Relaxed structures from a DFT study of an adatom of Au on free-standing monolayer PdS2 (pentagonal)

They can include metastable forms and reference structures, such as a clean host or a free molecule. Learned potentials proposed many of the starting structures, and made any amorphous part.

A slab (AuPd24S48, charge +2, net moment 1 μB), relaxed in r2SCAN+rVV10:
73
Lattice="16.2222 11.0517 0 -16.2222 11.0517 0 0 0 17" pbc="T T F"
S -13.506 9.55 6.848
S 2.689 4.002 6.946
S -11.932 12.296 6.931
S 4.316 17.765 6.932
S -1.159 1.237 6.97
S -2.735 3.997 7.016
S -6.539 6.753 7.033
S -1.139 6.754 7.006
S 4.276 6.762 6.993
S 9.683 6.755 7.038
S -8.133 9.518 7.016
S -2.731 9.521 7.033
S 2.678 9.515 7.008
S 8.088 9.515 7.038
S 13.473 9.512 7.029
S -6.543 12.28 7.047
S -1.136 12.276 7.035
S 4.277 12.27 7.012
S 9.682 12.278 7.036
S -8.133 15.04 7.024
S -2.738 15.033 7.029
S 2.673 15.009 6.989
S 8.088 15.042 7.035
S -1.143 17.799 7.009
Pd -14.095 11.679 7.537
Pd -0.577 3.382 7.616
Pd 4.83 3.387 7.62
Pd 2.126 6.144 7.626
Pd -11.388 8.896 7.566
Pd 2.152 17.167 7.599
Pd -0.597 19.973 7.648
Pd -8.693 6.144 7.666
Pd -3.284 6.146 7.672
Pd 7.53 6.141 7.661
Pd -5.989 8.904 7.678
Pd -0.579 8.904 7.657
Pd 4.826 8.908 7.663
Pd 10.235 8.907 7.685
Pd -8.698 11.671 7.658
Pd -3.284 11.67 7.688
Pd 2.126 11.665 7.661
Pd 7.53 11.667 7.672
Pd 12.934 11.67 7.671
Pd -5.988 14.431 7.683
Pd -0.583 14.429 7.672
Pd 4.826 14.426 7.659
Pd 10.236 14.432 7.676
Pd -3.285 17.188 7.679
S 1.569 19.336 8.053
S -0.019 0.037 8.247
S 1.585 2.769 8.228
S -10.867 11.054 8.244
S -3.833 2.773 8.31
S -5.433 5.533 8.319
S -0.017 5.528 8.28
S 5.373 5.535 8.286
S -9.262 8.3 8.291
S -3.836 8.297 8.316
S 1.571 8.291 8.296
S 6.971 8.289 8.307
S -5.434 11.054 8.324
S -0.019 11.052 8.317
S 5.378 11.06 8.316
S 10.785 11.061 8.328
S -9.255 13.822 8.302
S -3.837 13.823 8.334
S 1.569 13.818 8.314
S 6.97 13.818 8.31
S -5.432 16.582 8.32
S -0.008 16.587 8.293
S 5.376 16.586 8.297
S -3.838 19.342 8.335
Au 2.197 19.704 10.152

A slab (AuPd24S48, charge +1), relaxed in r2SCAN+rVV10:
73
Lattice="16.2222 11.0517 0 -16.2222 11.0517 0 0 0 17" pbc="T T F"
S -13.533 9.573 6.942
S 4.326 17.755 7.088
S -11.927 12.32 7.169
S 2.671 14.987 7.204
S -1.172 1.243 7.293
S 2.687 4.02 7.251
S -1.15 6.758 7.349
S 4.278 6.765 7.33
S -8.133 9.526 7.313
S 2.677 9.508 7.334
S -1.15 12.276 7.346
S 4.283 12.252 7.305
S -2.752 15.035 7.349
S 8.092 15.045 7.348
S -1.158 17.818 7.316
S -2.742 4 7.356
S -6.541 6.753 7.356
S 9.682 6.761 7.388
S -2.742 9.517 7.361
S 8.091 9.517 7.392
S 13.474 9.515 7.385
S -6.547 12.285 7.374
S 9.682 12.277 7.379
S -8.13 15.051 7.356
Pd -11.407 8.899 7.756
Pd -14.091 11.683 7.751
Pd 2.155 17.163 7.758
Pd -0.578 3.383 7.943
Pd 4.827 3.393 7.917
Pd 4.818 14.423 7.91
Pd -3.295 6.149 8.014
Pd 2.122 6.149 7.959
Pd 7.528 6.145 8.016
Pd -8.709 6.151 7.952
Pd -6 8.906 8.009
Pd -0.587 8.907 7.996
Pd 4.826 8.908 8.001
Pd 10.238 8.912 8.047
Pd -8.709 11.674 7.962
Pd -3.294 11.67 8.014
Pd 2.124 11.663 7.957
Pd 7.528 11.673 8.015
Pd 12.933 11.674 8.022
Pd -5.991 14.435 8.026
Pd -0.585 14.433 7.955
Pd 10.231 14.435 8.018
Pd -3.286 17.19 8.014
Pd -0.58 19.981 7.97
S 1.617 19.343 8.23
S 0.01 0.041 8.532
S 1.594 2.756 8.513
S -10.899 11.049 8.479
S 0.025 16.591 8.536
S 5.342 16.599 8.511
S -0.021 5.526 8.617
S 5.369 5.53 8.627
S -9.302 8.309 8.558
S 1.566 8.294 8.634
S -0.02 11.062 8.632
S 5.373 11.065 8.646
S -9.265 13.823 8.621
S 1.575 13.828 8.566
S 6.95 13.834 8.623
S -3.839 2.777 8.661
S -5.445 5.539 8.666
S -3.849 8.301 8.662
S 6.968 8.295 8.674
S -5.444 11.057 8.669
S 10.784 11.069 8.693
S -3.839 13.822 8.669
S -5.431 16.585 8.677
S -3.835 19.34 8.691
Au 2.892 19.669 10.058

A slab (AuPd24S48, charge +1), relaxed in r2SCAN+rVV10:
73
Lattice="16.2222 11.0517 0 -16.2222 11.0517 0 0 0 17" pbc="T T F"
S -1.141 1.281 6.939
S 13.446 9.467 7.094
S -2.745 4.029 7.16
S -1.137 6.781 7.231
S -1.121 17.752 7.203
S 2.723 4.006 7.28
S -6.543 6.76 7.34
S 4.293 6.763 7.343
S 9.681 6.759 7.346
S -13.515 9.528 7.309
S -2.727 9.528 7.305
S 2.702 9.522 7.332
S -1.126 12.273 7.314
S 9.685 12.288 7.314
S -2.733 15.018 7.294
S 2.701 15.04 7.337
S 4.302 17.798 7.341
S -8.133 9.524 7.37
S 8.093 9.516 7.355
S -11.924 12.278 7.372
S -6.542 12.281 7.373
S 4.294 12.281 7.351
S -8.132 15.042 7.368
S 8.098 15.046 7.367
Pd -0.581 3.394 7.741
Pd 12.958 11.662 7.76
Pd -0.604 19.926 7.76
Pd 2.128 6.147 7.928
Pd -3.277 6.156 7.9
Pd -0.572 8.912 7.937
Pd -0.574 14.427 7.944
Pd -3.268 17.187 7.908
Pd 2.136 17.196 7.949
Pd 4.839 3.385 8.008
Pd -8.681 6.146 8.014
Pd 7.541 6.147 8.012
Pd -11.385 8.902 8.003
Pd -5.978 8.908 7.995
Pd 4.845 8.912 8.004
Pd 10.259 8.914 7.955
Pd -14.091 11.693 7.96
Pd -8.687 11.675 8.031
Pd -3.275 11.671 7.979
Pd 2.137 11.67 7.981
Pd 7.55 11.669 8.006
Pd -5.978 14.436 8.002
Pd 4.845 14.434 8.007
Pd 10.26 14.437 7.958
S 16.157 11.055 8.228
S -3.772 2.762 8.476
S 1.541 2.805 8.521
S -0.044 5.52 8.497
S -3.792 19.36 8.515
S 1.527 19.354 8.533
S -5.406 5.537 8.608
S 5.388 5.539 8.65
S -3.818 8.295 8.604
S 1.57 8.29 8.598
S -0.017 11.056 8.613
S 10.853 11.072 8.562
S -3.822 13.825 8.63
S 1.57 13.824 8.619
S -5.4 16.594 8.618
S -0.024 16.589 8.561
S -9.239 8.297 8.663
S 6.993 8.301 8.662
S -10.836 11.051 8.678
S -5.417 11.058 8.652
S 5.398 11.064 8.654
S -9.234 13.832 8.679
S 6.994 13.821 8.663
S 5.39 16.586 8.661
Au 14.895 11.395 10.061

A slab (AuPd24S48, net moment 1 μB), relaxed in r2SCAN+rVV10:
73
Lattice="16.2222 11.0517 0 -16.2222 11.0517 0 0 0 17" pbc="T T F"
S -1.543 1.521 6.671
S -2.855 4.138 7.247
S -1.161 6.84 7.494
S 2.696 3.939 7.718
S 4.272 6.735 7.749
S -6.606 6.81 7.673
S 2.688 9.515 7.735
S -2.748 9.593 7.704
S 9.659 12.274 7.664
S 8.018 15.058 7.726
Pd -0.722 3.473 7.793
S 8.104 9.499 7.78
S 4.27 12.287 7.835
S 9.704 6.769 7.895
S -8.175 9.545 7.871
S -6.559 12.312 7.872
S -1.128 12.323 7.858
S -8.132 15.044 7.876
S -11.995 12.204 7.98
S 2.674 15.037 7.988
S -2.688 15.1 8.01
Pd -3.311 6.211 8.136
S 13.692 9.502 8.112
Pd 12.911 11.721 8.113
S 4.261 17.798 8.103
Pd 10.207 14.464 8.199
S -1.039 17.844 8.243
Pd 2.088 6.111 8.278
Pd -0.597 8.927 8.297
Pd -5.998 8.934 8.391
Pd 4.826 8.892 8.407
S -13.564 9.432 8.358
Pd 7.539 11.657 8.396
Au -0.582 0.621 8.508
Pd 4.803 3.349 8.495
Pd -8.69 6.147 8.472
Pd 7.532 6.147 8.482
Pd 10.26 8.944 8.476
Pd 2.126 11.642 8.472
Pd -3.284 11.704 8.47
Pd -5.984 14.454 8.548
S -3.82 2.863 8.619
Pd -8.698 11.688 8.558
Pd 4.84 14.412 8.552
S -0.118 5.505 8.729
Pd -0.561 14.419 8.652
Pd -3.246 17.235 8.691
S -5.422 5.55 8.849
Pd -11.365 8.881 8.759
Pd 2.154 17.132 8.822
S 1.373 2.793 8.874
S 1.53 8.249 8.946
Pd -14.07 11.625 8.872
S -3.833 8.311 8.957
S 10.831 11.141 8.993
S 5.361 5.525 9.07
S 6.973 8.303 9.085
S -0.03 11.024 9.086
S 5.399 11.035 9.078
S -5.427 11.058 9.109
S 7.016 13.801 9.076
S -9.174 8.285 9.22
S -9.26 13.844 9.181
S -3.845 13.828 9.214
S 1.591 13.752 9.241
S -5.43 16.608 9.214
Pd -0.433 19.869 9.192
S -10.814 11.069 9.298
S 5.449 16.535 9.272
S -3.857 19.405 9.259
S 0.005 16.501 9.467
S 1.702 19.2 9.727
S 0.396 21.814 10.329

A slab (AuPd24S48, net moment 1 μB), relaxed in r2SCAN+rVV10:
73
Lattice="16.2222 11.0517 0 -16.2222 11.0517 0 0 0 17" pbc="T T F"
S -13.534 9.521 6.873
S -11.936 12.295 7.038
S 4.29 17.795 7.006
S -1.149 1.235 7.06
S -2.727 3.998 7.098
S 2.681 3.994 7.087
S -6.54 6.758 7.107
S -1.131 6.755 7.113
S 4.275 6.756 7.111
S 9.683 6.758 7.115
S -8.134 9.518 7.089
S -2.726 9.519 7.115
S 2.68 9.514 7.116
S 8.088 9.519 7.118
S 13.49 9.519 7.104
S -6.537 12.283 7.106
S -1.131 12.283 7.118
S 4.276 12.273 7.105
S 9.68 12.281 7.112
S -8.131 15.046 7.106
S -2.725 15.043 7.109
S 2.68 15.028 7.076
S 8.089 15.046 7.105
S -1.132 17.809 7.088
Pd -11.402 8.907 7.647
Pd -0.576 3.376 7.726
Pd 4.829 3.384 7.732
Pd -8.695 6.149 7.737
Pd -14.079 11.661 7.67
Pd -8.693 11.669 7.73
Pd 12.937 11.674 7.742
Pd 4.828 14.431 7.733
Pd 2.145 17.197 7.698
Pd -0.576 19.97 7.722
Pd -3.281 6.146 7.756
Pd 2.126 6.14 7.755
Pd 7.534 6.144 7.759
Pd -5.989 8.908 7.756
Pd -0.577 8.906 7.764
Pd 4.83 8.906 7.762
Pd 10.238 8.91 7.764
Pd -3.281 11.671 7.761
Pd 2.126 11.668 7.759
Pd 7.532 11.673 7.761
Pd -5.983 14.435 7.758
Pd -0.574 14.438 7.754
Pd 10.237 14.436 7.753
Pd -3.279 17.198 7.752
S -10.855 11.054 8.333
S 5.371 16.597 8.349
S 1.605 19.385 8.251
S -0.009 0.02 8.353
S 1.578 2.749 8.365
S -3.833 2.774 8.392
S -5.431 5.535 8.401
S -0.021 5.522 8.399
S 5.384 5.53 8.402
S -9.272 8.303 8.367
S -3.839 8.298 8.407
S 1.571 8.292 8.411
S 6.978 8.295 8.411
S -5.432 11.061 8.404
S -0.021 11.06 8.411
S 5.384 11.06 8.409
S 10.792 11.064 8.409
S -9.249 13.818 8.387
S -3.835 13.825 8.406
S 1.576 13.826 8.393
S 6.974 13.829 8.398
S -5.427 16.587 8.407
S -0.007 16.6 8.379
S -3.833 19.349 8.405
Au -13.957 9.602 10.127

A slab (AuPd24S48, net moment 1 μB), relaxed in HSE06:
73
Lattice="16.2796 11.0471 0 -16.2796 11.0471 0 0 0 17" pbc="T T F"
S -1.561 1.552 6.703
S -2.846 4.139 7.296
S -1.167 6.831 7.573
S -6.634 6.807 7.725
S 9.681 12.268 7.687
Pd -0.718 3.475 7.843
S 2.705 3.93 7.783
S 4.277 6.725 7.8
S 2.702 9.503 7.788
S 8.135 9.493 7.804
S -2.746 9.578 7.77
S 8.052 15.052 7.761
S 9.728 6.762 7.908
S -8.191 9.535 7.923
S -6.586 12.301 7.916
S -1.139 12.304 7.895
S 4.278 12.275 7.871
S -8.156 15.031 7.911
S -12.035 12.197 8.024
S 2.695 15.026 8.01
S -2.694 15.082 8.021
S 13.734 9.496 8.071
Pd 12.947 11.718 8.085
S 4.278 17.789 8.143
Pd -3.322 6.207 8.18
Pd 10.24 14.457 8.209
S -1.053 17.827 8.219
Pd 2.097 6.105 8.327
Pd -0.596 8.921 8.35
Pd -6.017 8.928 8.433
Pd 4.844 8.884 8.433
S -13.591 9.429 8.393
Pd 7.564 11.65 8.408
Au -0.58 0.617 8.5
Pd 4.824 3.345 8.526
Pd -8.72 6.142 8.5
Pd 7.56 6.141 8.495
Pd 10.296 8.938 8.467
Pd 2.134 11.636 8.497
Pd -3.294 11.695 8.501
S -3.848 2.854 8.606
Pd -8.724 11.68 8.588
Pd -6.003 14.446 8.56
Pd -0.564 14.409 8.648
Pd 4.857 14.402 8.567
Pd -3.256 17.225 8.667
S -0.106 5.504 8.778
Pd -11.399 8.874 8.79
Pd 2.163 17.123 8.82
S 1.387 2.788 8.925
S -5.437 5.542 8.858
Pd -14.106 11.612 8.913
S 1.535 8.248 8.975
S -3.854 8.305 8.991
S 10.875 11.132 8.972
S 5.392 5.521 9.083
S 6.996 8.299 9.081
S -0.021 11.025 9.104
S 5.426 11.028 9.081
S -5.438 11.056 9.128
S 7.032 13.794 9.076
S -9.211 8.279 9.239
S -9.295 13.838 9.189
S -3.862 13.828 9.208
S 1.587 13.752 9.23
S -5.437 16.605 9.192
S -3.865 19.4 9.21
Pd -0.441 19.855 9.155
S -10.841 11.063 9.31
S 5.474 16.523 9.276
S 0.007 16.499 9.425
S 1.686 19.192 9.702
S 0.403 21.778 10.297

A slab (AuPd24S48, net moment 1 μB), relaxed in HSE06:
73
Lattice="16.2796 11.0471 0 -16.2796 11.0471 0 0 0 17" pbc="T T F"
S -1.126 1.216 6.904
S -2.729 3.996 6.871
S -1.132 6.749 6.908
S 4.282 6.749 6.948
S -6.575 6.751 6.938
S 9.707 6.752 6.932
S -13.579 9.516 6.943
S -8.159 9.513 6.939
S -2.725 9.513 6.903
S 2.702 9.511 6.938
S 13.551 9.506 6.911
S -6.574 12.275 6.923
S -1.139 12.273 6.908
S 4.289 12.275 6.944
S -8.16 15.037 6.935
S -2.727 15.034 6.906
S 2.703 15.036 6.933
S -1.139 17.794 6.91
S 4.288 17.799 6.947
S 2.692 3.985 6.956
S 8.127 9.515 6.954
S -11.999 12.276 6.954
S 9.72 12.278 6.967
S 8.122 15.036 6.968
Pd -3.288 6.147 7.527
Pd -0.578 8.904 7.543
Pd -3.29 11.665 7.536
Pd -0.579 14.425 7.542
Pd -3.289 17.185 7.541
Pd -0.578 19.946 7.545
Pd -0.592 3.374 7.578
Pd 4.845 3.38 7.582
Pd -8.722 6.143 7.585
Pd 2.13 6.14 7.574
Pd 7.56 6.142 7.571
Pd -11.432 8.905 7.578
Pd -6.005 8.905 7.554
Pd 4.848 8.902 7.576
Pd 10.278 8.901 7.57
Pd -14.149 11.666 7.581
Pd -8.72 11.666 7.569
Pd 2.136 11.664 7.56
Pd 7.565 11.666 7.59
Pd 13.004 11.652 7.555
Pd -6.006 14.427 7.55
Pd 4.847 14.427 7.58
Pd 10.277 14.435 7.606
Pd 2.135 17.188 7.561
S -3.821 2.772 8.175
S 1.559 2.771 8.217
S -0.028 5.536 8.194
S 5.412 5.533 8.207
S -5.431 5.553 8.198
S -9.282 8.298 8.207
S -3.848 8.296 8.168
S 1.565 8.296 8.194
S 6.997 8.292 8.208
S 10.854 11.048 8.209
S -10.867 11.057 8.209
S -5.436 11.058 8.176
S -0.018 11.056 8.175
S 5.412 11.055 8.207
S 16.258 11.05 8.185
S -9.281 13.819 8.2
S -3.853 13.816 8.168
S 1.567 13.817 8.184
S 6.992 13.817 8.223
S -5.436 16.577 8.18
S -0.018 16.577 8.177
S 5.408 16.582 8.214
S -3.848 19.336 8.179
S 1.565 19.339 8.19
Au -2.425 2.87 10.129

A slab (AuPd24S48, charge -1), relaxed in r2SCAN+rVV10:
73
Lattice="16.2222 11.0517 0 -16.2222 11.0517 0 0 0 17" pbc="T T F"
S -1.559 1.484 6.646
S -2.844 4.129 7.215
S -1.149 6.835 7.485
S 2.699 3.926 7.741
S -6.61 6.807 7.672
S -2.743 9.59 7.703
S 9.642 12.264 7.674
S 8.001 15.057 7.731
Pd -0.725 3.457 7.776
S 4.28 6.733 7.765
S 2.687 9.517 7.759
S 8.095 9.504 7.785
S 9.703 6.764 7.885
S -8.173 9.538 7.878
S -6.549 12.311 7.863
S -1.121 12.326 7.875
S 4.266 12.289 7.875
S -8.128 15.042 7.884
S -11.981 12.209 7.98
S 2.675 15.042 8.032
S -2.678 15.106 8.026
Pd -3.303 6.201 8.115
S 13.711 9.518 8.1
Pd 12.86 11.727 8.079
Pd 10.197 14.461 8.178
S 4.255 17.805 8.159
Pd 2.097 6.105 8.279
Pd -0.597 8.921 8.302
S -1.05 17.861 8.28
Pd -5.994 8.929 8.387
Pd 4.824 8.889 8.429
S -13.548 9.435 8.412
Pd 7.528 11.658 8.415
Au -0.581 0.622 8.508
Pd 4.81 3.352 8.518
Pd -8.688 6.145 8.489
Pd 7.534 6.145 8.487
Pd 10.257 8.938 8.46
Pd 2.123 11.641 8.504
Pd -3.277 11.701 8.473
Pd -5.978 14.452 8.546
S -3.83 2.855 8.574
Pd -8.683 11.684 8.561
Pd 4.839 14.412 8.591
S -0.104 5.483 8.706
Pd -0.557 14.421 8.676
Pd -3.251 17.237 8.702
S -5.41 5.537 8.823
Pd -11.352 8.881 8.803
S 1.357 2.772 8.888
S -3.83 8.301 8.947
Pd -14.015 11.614 8.911
Pd 2.149 17.14 8.868
S 1.525 8.237 8.952
S 10.823 11.132 9.002
S 5.365 5.526 9.091
S 6.974 8.3 9.091
S -0.033 11.017 9.102
S 5.394 11.03 9.113
S -5.42 11.053 9.101
S 7.019 13.803 9.099
S -9.156 8.285 9.246
S -9.249 13.838 9.191
S -3.841 13.825 9.217
S -5.435 16.608 9.212
S -3.855 19.415 9.242
Pd -0.428 19.885 9.216
S -10.796 11.078 9.305
S 1.589 13.751 9.276
S 5.456 16.534 9.307
S -0.005 16.506 9.497
S 1.691 19.21 9.772
S -15.811 10.802 10.354

A slab (AuPd24S48, charge -1), relaxed in HSE06:
73
Lattice="16.2796 11.0471 0 -16.2796 11.0471 0 0 0 17" pbc="T T F"
S -1.592 1.508 6.679
S -2.846 4.127 7.243
S -1.158 6.826 7.533
S -6.64 6.806 7.697
S -2.746 9.581 7.737
S 9.662 12.255 7.692
S 8.033 15.051 7.748
Pd -0.732 3.461 7.799
S 2.712 3.923 7.781
S 4.288 6.727 7.794
S 2.7 9.51 7.783
S 8.126 9.498 7.802
S 9.727 6.758 7.906
S -8.191 9.532 7.91
S -6.576 12.304 7.892
S -1.134 12.314 7.895
S 4.272 12.281 7.892
S -8.151 15.033 7.915
S -12.017 12.204 8.009
S 2.691 15.034 8.043
S -2.687 15.092 8.042
Pd -3.317 6.197 8.13
S 13.753 9.515 8.1
Pd 12.891 11.727 8.058
Pd 10.227 14.455 8.173
S 4.266 17.799 8.191
Pd 2.107 6.103 8.301
Pd -0.599 8.917 8.319
S -1.068 17.845 8.273
Pd -6.014 8.925 8.401
Pd 4.839 8.885 8.436
S -13.578 9.427 8.445
Pd 7.55 11.652 8.416
Au -0.585 0.618 8.504
Pd 4.832 3.35 8.532
Pd -8.72 6.142 8.497
Pd 7.56 6.142 8.497
Pd 10.287 8.933 8.462
Pd 2.13 11.637 8.505
Pd -3.29 11.694 8.484
S -3.862 2.856 8.556
Pd -8.71 11.679 8.576
Pd -5.999 14.446 8.556
Pd 4.854 14.405 8.59
S -0.092 5.486 8.724
Pd -0.562 14.414 8.67
Pd -3.267 17.229 8.694
S -5.428 5.532 8.806
Pd -11.387 8.876 8.823
S 1.369 2.77 8.9
S 1.526 8.24 8.948
S -3.852 8.297 8.947
Pd -14.054 11.603 8.934
Pd 2.156 17.132 8.867
S 10.855 11.126 8.985
S 5.393 5.526 9.088
S 6.991 8.299 9.078
S -0.026 11.017 9.093
S 5.416 11.027 9.099
S -5.432 11.051 9.098
S 7.031 13.799 9.082
S -9.192 8.28 9.245
S -9.286 13.832 9.19
S -3.86 13.821 9.207
S -5.449 16.603 9.2
S -3.873 19.407 9.215
Pd -0.428 19.868 9.201
S -10.822 11.076 9.302
S 1.585 13.75 9.252
S 5.481 16.524 9.296
S -0.003 16.503 9.463
S 1.686 19.201 9.756
S -15.845 10.774 10.321

A slab (AuPd24S48, charge -2, net moment 1 μB), relaxed in r2SCAN+rVV10:
73
Lattice="16.2222 11.0517 0 -16.2222 11.0517 0 0 0 17" pbc="T T F"
S -1.528 1.425 6.587
S -2.849 4.123 7.13
S -1.144 6.84 7.379
S 9.636 12.264 7.634
Pd -0.721 3.437 7.686
S 2.717 3.901 7.704
S 4.3 6.722 7.708
S -6.63 6.819 7.66
S 2.7 9.522 7.721
S -2.754 9.617 7.701
S 7.984 15.064 7.719
S 8.104 9.492 7.775
S 9.715 6.755 7.949
S -8.192 9.544 7.941
S -6.554 12.317 7.94
S -1.118 12.344 7.928
S 4.271 12.302 7.872
S -8.125 15.034 7.942
Pd -3.309 6.203 8.022
Pd 12.864 11.719 8.045
S -11.975 12.187 8.052
Pd 10.193 14.465 8.124
S 2.677 15.054 8.139
Pd 2.108 6.09 8.192
Pd -0.602 8.915 8.246
S 13.726 9.52 8.205
S -2.684 15.121 8.171
S 4.253 17.806 8.265
Pd -6 8.93 8.4
Pd 4.828 8.882 8.393
Pd 7.53 11.656 8.391
S -1.044 17.858 8.433
Au -0.572 0.617 8.493
S -3.828 2.858 8.491
Pd 4.809 3.343 8.542
Pd -8.691 6.147 8.516
Pd 7.533 6.144 8.51
Pd 10.259 8.943 8.489
Pd 2.13 11.631 8.505
Pd -3.285 11.711 8.525
S -0.106 5.483 8.585
S -13.543 9.431 8.554
Pd -8.687 11.689 8.637
Pd 4.846 14.41 8.639
Pd -5.982 14.454 8.639
S 1.34 2.77 8.832
S -5.403 5.537 8.763
Pd -0.558 14.422 8.79
Pd -3.263 17.249 8.832
S 1.527 8.218 8.865
S -3.827 8.286 8.903
Pd -11.345 8.876 8.917
S 10.824 11.15 8.967
Pd -14.023 11.623 8.969
Pd 2.155 17.138 9.006
S 5.352 5.53 9.07
S 6.98 8.302 9.092
S -0.03 11 9.097
S 5.399 11.022 9.082
S 7.045 13.794 9.104
S -5.423 11.039 9.152
S -9.131 8.275 9.327
S 1.597 13.725 9.338
S -9.254 13.846 9.259
S -3.852 13.82 9.324
S -5.451 16.614 9.31
S -3.868 19.438 9.333
Pd -0.438 19.898 9.341
S -10.791 11.079 9.393
S 5.475 16.521 9.37
S -0.003 16.503 9.641
S 1.691 19.217 9.909
S -15.86 10.869 10.413

A slab (AuPd24S48, charge +1), relaxed in HSE06:
73
Lattice="16.2796 11.0471 0 -16.2796 11.0471 0 0 0 17" pbc="T T F"
S -2.68 4.02 6.846
S -6.58 6.767 6.841
S -2.704 9.519 6.837
S -6.562 12.277 6.848
S -1.127 12.275 6.849
S -1.089 1.189 6.852
S 2.717 3.994 6.863
S 4.296 6.748 6.876
S 9.722 6.748 6.867
S -1.125 6.755 6.852
S -13.568 9.512 6.872
S -8.147 9.516 6.855
S 2.713 9.51 6.86
S 8.124 9.498 6.867
S 13.561 9.49 6.865
S -11.978 12.269 6.865
S 4.298 12.275 6.862
S 9.719 12.274 6.871
S -8.146 15.036 6.859
S -2.714 15.034 6.853
S 2.711 15.032 6.862
S 8.12 15.028 6.88
S -1.121 17.788 6.861
S 4.297 17.796 6.861
Pd -0.546 3.367 7.465
Pd 4.863 3.376 7.496
Pd -8.716 6.143 7.494
Pd 2.148 6.145 7.503
Pd 7.573 6.139 7.501
Pd -3.288 6.157 7.461
Pd -11.419 8.902 7.496
Pd -5.994 8.912 7.472
Pd -0.56 8.907 7.485
Pd 4.859 8.901 7.501
Pd 10.279 8.896 7.501
Pd 13.026 11.634 7.488
Pd -14.124 11.662 7.507
Pd -8.708 11.667 7.491
Pd -3.279 11.667 7.476
Pd 2.148 11.663 7.489
Pd 7.569 11.655 7.498
Pd -5.994 14.426 7.484
Pd -0.565 14.425 7.489
Pd 4.857 14.427 7.502
Pd 10.26 14.443 7.512
Pd -3.276 17.183 7.49
Pd 2.149 17.184 7.494
Pd -0.563 19.939 7.503
S -3.861 2.75 7.975
S 1.592 2.775 8.123
S -0.007 5.525 8.114
S 5.425 5.527 8.134
S -5.451 5.568 8.107
S -9.269 8.296 8.121
S -3.837 8.306 8.095
S 1.589 8.302 8.131
S 7.005 8.289 8.14
S -16.266 11.04 8.147
S -10.855 11.055 8.131
S -5.431 11.062 8.108
S -0.004 11.058 8.115
S 5.421 11.055 8.126
S 10.856 11.05 8.124
S -9.267 13.818 8.126
S -3.843 13.817 8.113
S 1.584 13.815 8.123
S 7.001 13.806 8.143
S -5.426 16.575 8.123
S 0.001 16.573 8.128
S 5.415 16.584 8.133
S -3.851 19.331 8.132
S 1.585 19.334 8.129
Au -3.432 3.045 10.163

A slab (AuPd24S48, charge +1), relaxed in HSE06:
73
Lattice="16.2796 11.0471 0 -16.2796 11.0471 0 0 0 17" pbc="T T F"
S -1.157 1.249 6.849
S -13.535 9.55 6.842
S 4.337 17.763 6.846
S -2.722 3.998 6.872
S 2.721 4.003 6.851
S -6.55 6.75 6.874
S -1.135 6.759 6.871
S 4.298 6.758 6.874
S 9.723 6.757 6.887
S -8.134 9.524 6.864
S -2.719 9.517 6.882
S 2.712 9.514 6.882
S 8.137 9.512 6.891
S 13.542 9.51 6.892
S -11.98 12.286 6.854
S -6.555 12.278 6.889
S -1.131 12.275 6.891
S 4.305 12.265 6.882
S 9.722 12.276 6.883
S -8.139 15.041 6.878
S -2.73 15.025 6.885
S 2.707 15.014 6.871
S 8.139 15.038 6.884
S -1.138 17.801 6.878
Pd -0.569 3.393 7.486
Pd 4.866 3.388 7.496
Pd -8.698 6.143 7.51
Pd -3.283 6.148 7.511
Pd 2.146 6.149 7.498
Pd 7.574 6.144 7.513
Pd -11.401 8.895 7.458
Pd -5.991 8.905 7.507
Pd -0.568 8.907 7.51
Pd 4.861 8.906 7.517
Pd 10.283 8.908 7.527
Pd -14.142 11.686 7.463
Pd -8.706 11.673 7.507
Pd -3.282 11.667 7.522
Pd 2.15 11.664 7.514
Pd 7.574 11.665 7.518
Pd 12.989 11.672 7.51
Pd -5.994 14.43 7.521
Pd -0.575 14.425 7.517
Pd 4.863 14.42 7.513
Pd 10.286 14.43 7.513
Pd -3.284 17.183 7.515
Pd 2.172 17.161 7.484
Pd -0.595 19.971 7.516
S 1.565 19.324 7.969
S -0.024 0.048 8.111
S -3.843 2.777 8.138
S 1.589 2.785 8.104
S -5.431 5.537 8.145
S -0.006 5.541 8.128
S 5.422 5.536 8.136
S -9.264 8.304 8.12
S -3.844 8.299 8.145
S 1.582 8.296 8.141
S -10.862 11.051 8.111
S -5.431 11.055 8.15
S 0 11.057 8.149
S -9.266 13.827 8.141
S 1.576 13.815 8.146
S 7.01 13.818 8.145
S -5.431 16.583 8.148
S 0.004 16.58 8.129
S 5.438 16.571 8.146
S 7.009 8.295 8.152
S 5.426 11.056 8.155
S 10.842 11.066 8.155
S -3.848 13.817 8.16
S -3.85 19.335 8.16
Au 1.997 19.601 10.158
